Relaxed crystal structures

Sn6SiO8 (P63mc), relaxed in HSE06:
{"group": "P6_3mc", "cell": {"a": 7.341, "c": 11.867}, "sites": [["Sn", "6c", 0.1731, 0.8269, 0], ["Sn", "6c", 0.4934, 0.5066, 0.2416], ["Si", "2b", "1/3", "2/3", 0.4988], ["O", "2b", "1/3", "2/3", 0.3602], ["O", "2b", "1/3", "2/3", 0.9775], ["O", "6c", 0.1941, 0.8059, 0.1737], ["O", "6c", 0.4555, 0.5445, 0.5456]]}

Mg6SnO8 (P4332), relaxed in HSE06:
{"group": "P4_332", "cell": {"a": 8.497}, "sites": [["Mg", "12d", 0.125, 0.3752, 0.8748], ["Mg", "12d", 0.125, 0.625, 0.625], ["Sn", "4a", 0.125, 0.125, 0.125], ["O", "8c", 0.3783, 0.3783, 0.3783], ["O", "24e", 0.1202, 0.142, 0.3683]]}

Mg6GeO8 (Cmcm), relaxed in HSE06:
{"group": "Cmcm", "cell": {"a": 5.877, "b": 11.81, "c": 8.416}, "sites": [["Mg", "4c", 0, 0.3751, 0.25], ["Mg", "4c", 0, 0.6324, 0.25], ["Mg", "8e", 0.2475, 0, 0], ["Mg", "8d", 0.25, 0.25, 0], ["Ge", "4c", 0, 0.1192, 0.25], ["O", "8g", 0.2484, 0.0116, 0.25], ["O", "8g", 0.2265, 0.2379, 0.25], ["O", "8f", 0, 0.1228, 0.0272], ["O", "8f", 0, 0.3742, 0.0048]]}

Mg6GeO8 (Cmmm), relaxed in HSE06:
{"group": "Cmmm", "cell": {"a": 17.734, "b": 8.406, "c": 5.893}, "sites": [["Mg", "2d", 0, 0, 0.5], ["Mg", "2c", 0.5, 0, 0.5], ["Mg", "4g", 0.1678, 0, 0], ["Mg", "4g", 0.3388, 0, 0], ["Mg", "16r", 0.0834, 0.2495, 0.2505], ["Mg", "8m", 0.25, 0.25, 0.2525], ["Ge", "2a", 0, 0, 0], ["Ge", "4h", 0.3296, 0, 0.5], ["O", "8o", 0.0757, 0, 0.2281], ["O", "8o", 0.2581, 0, 0.2515], ["O", "8o", 0.4088, 0, 0.2745], ["O", "4i", 0, 0.2267, 0], ["O", "4j", 0, 0.2496, 0.5], ["O", "8q", 0.3318, 0.2229, 0.5], ["O", "8p", 0.1664, 0.245, 0]]}

Mg6MnO8 (Cmcm), relaxed in HSE06:
{"group": "Cmcm", "cell": {"a": 5.86, "b": 11.783, "c": 8.4}, "sites": [["Mg", "4c", 0, 0.3754, 0.25], ["Mg", "4c", 0, 0.6311, 0.25], ["Mg", "8e", 0.2457, 0, 0], ["Mg", "8d", 0.25, 0.25, 0], ["Mn", "4c", 0, 0.12, 0.25], ["O", "8g", 0.2487, 0.0111, 0.25], ["O", "8g", 0.2256, 0.2373, 0.25], ["O", "8f", 0, 0.1237, 0.0254], ["O", "8f", 0, 0.3742, 0.0047]]}

Mg6PtO8 (Cmcm), relaxed in HSE06:
{"group": "Cmcm", "cell": {"a": 5.948, "b": 11.88, "c": 8.486}, "sites": [["Mg", "4c", 0, 0.3755, 0.25], ["Mg", "4c", 0, 0.6313, 0.25], ["Mg", "8e", 0.2487, 0, 0], ["Mg", "8d", 0.25, 0.25, 0], ["Pt", "4c", 0, 0.119, 0.25], ["O", "8g", 0.2619, 0.0075, 0.25], ["O", "8g", 0.2335, 0.2404, 0.25], ["O", "8f", 0, 0.1234, 0.0135], ["O", "8f", 0, 0.373, 0.004]]}

Mg6TiO8 (P4332), relaxed in HSE06:
{"group": "P4_332", "cell": {"a": 8.389}, "sites": [["Mg", "12d", 0.125, 0.374, 0.876], ["Mg", "12d", 0.125, 0.6286, 0.6214], ["Ti", "4a", 0.125, 0.125, 0.125], ["O", "8c", 0.3783, 0.3783, 0.3783], ["O", "24e", 0.1195, 0.1398, 0.3605]]}

Mg6TiO8 (C2), relaxed in HSE06:
{"group": "C2", "cell": {"a": 10.305, "b": 5.974, "c": 14.424, "beta": 89.62}, "sites": [["Ti", "2a", 0, 0.975, 0], ["Ti", "4c", 0.9124, 0.2575, 0.1638], ["Mg", "4c", 0.6639, -0.0087, 0.0473], ["Mg", "4c", 0.9114, 0.7407, 0.1669], ["Mg", "4c", 0.1684, -0.0038, 0.1665], ["Mg", "4c", 0.3334, -0.0161, 0.3367], ["Mg", "4c", 0.086, 0.7272, 0.3294], ["Mg", "4c", 0.8314, 0.9777, 0.3304], ["Mg", "4c", 0.0878, 0.2334, 0.3308], ["Mg", "2b", 0, -0.0195, 0.5], ["Mg", "2b", 0, 0.4807, 0.5], ["Mg", "4c", 0.2501, 0.2305, 0.5003], ["O", "4c", 0.0748, 0.7702, 0.0805], ["O", "4c", 0.8492, 0.0037, 0.0843], ["O", "4c", 0.068, 0.2211, 0.0867], ["O", "4c", 0.3384, 0.9771, 0.0919], ["O", "4c", 0.9991, -0.0118, 0.2479], ["O", "4c", 0.7552, 0.7204, 0.254], ["O", "4c", 0.7622, 0.2414, 0.2474], ["O", "4c", 0.9918, 0.471, 0.2472], ["O", "4c", 0.1667, -0.0217, 0.4167], ["O", "4c", 0.6667, -0.0172, 0.4143], ["O", "4c", 0.9171, 0.231, 0.4168], ["O", "4c", 0.9188, 0.7305, 0.4162]]}
